Relaxed point defects in La2Hf3N6 (C2/m)

Each is one defect in a periodic cell, named by the atoms that it adds and removes. Nearby atoms may have rearranged, and its site needn't be the most stable one. Unless it was free, the lattice is the bulk crystal's, which may come from another functional.

One interstitial He atom (HeHf15La10N30), relaxed in r2SCAN with the lattice free:
56
Lattice="7.6077 0 -5.9026 0 9.8285 0 -0.9498 -24.5714 11.806" pbc="T T T"
N 5.766 1.727 -4.153
N 5.766 8.102 -4.153
N 5.631 4.914 -4.087
Hf 6.662 -3.301 -2.956
Hf 6.67 0 -2.952
Hf 3.813 1.612 -2.957
Hf 6.662 3.301 -2.956
Hf 3.813 8.217 -2.957
N 4.714 -3.195 -1.754
N 4.846 0 -1.829
N 4.714 3.195 -1.754
La 5.712 -8.184 -0.005
La 2.864 -3.27 -0.011
La 5.712 -1.644 -0.005
La 0.012 1.649 -0.006
La 2.864 3.27 -0.011
La 0.012 8.18 -0.006
N 6.717 -13.019 1.739
N 3.862 -8.109 1.738
N 6.717 -6.637 1.739
N 1.009 -3.193 1.738
N 3.862 -1.719 1.738
N 1.009 3.193 1.738
N 6.583 -9.828 1.817
N 3.731 -4.914 1.813
N 0.874 0 1.812
Hf 4.763 -13.131 2.942
Hf 4.765 -9.828 2.945
Hf 1.914 -8.215 2.941
Hf 4.763 -6.526 2.942
Hf 1.906 -4.914 2.937
Hf 1.914 -1.613 2.941
N 5.664 -17.935 4.147
N 5.797 -14.743 4.065
N 2.81 -13.016 4.138
N 5.664 -11.55 4.147
N 2.945 -9.828 4.072
N -0.041 -8.107 4.149
N 2.81 -6.641 4.138
N 0.095 -4.914 4.075
N -0.041 -1.721 4.149
La 3.813 -18.014 5.895
He 3.813 -14.743 5.895
La 0.956 -13.094 5.893
La 3.813 -11.471 5.895
La 0.956 -6.563 5.893
N 1.963 -17.935 7.644
N 1.963 -11.55 7.644
N 1.829 -14.743 7.725
Hf 2.861 -19.657 8.845
Hf 0.009 -18.044 8.846
Hf 0.009 -14.743 8.846
Hf 0.009 -11.441 8.846
N 1.043 -19.657 9.973
N 0.909 -22.848 10.051
N 0.909 -16.466 10.051
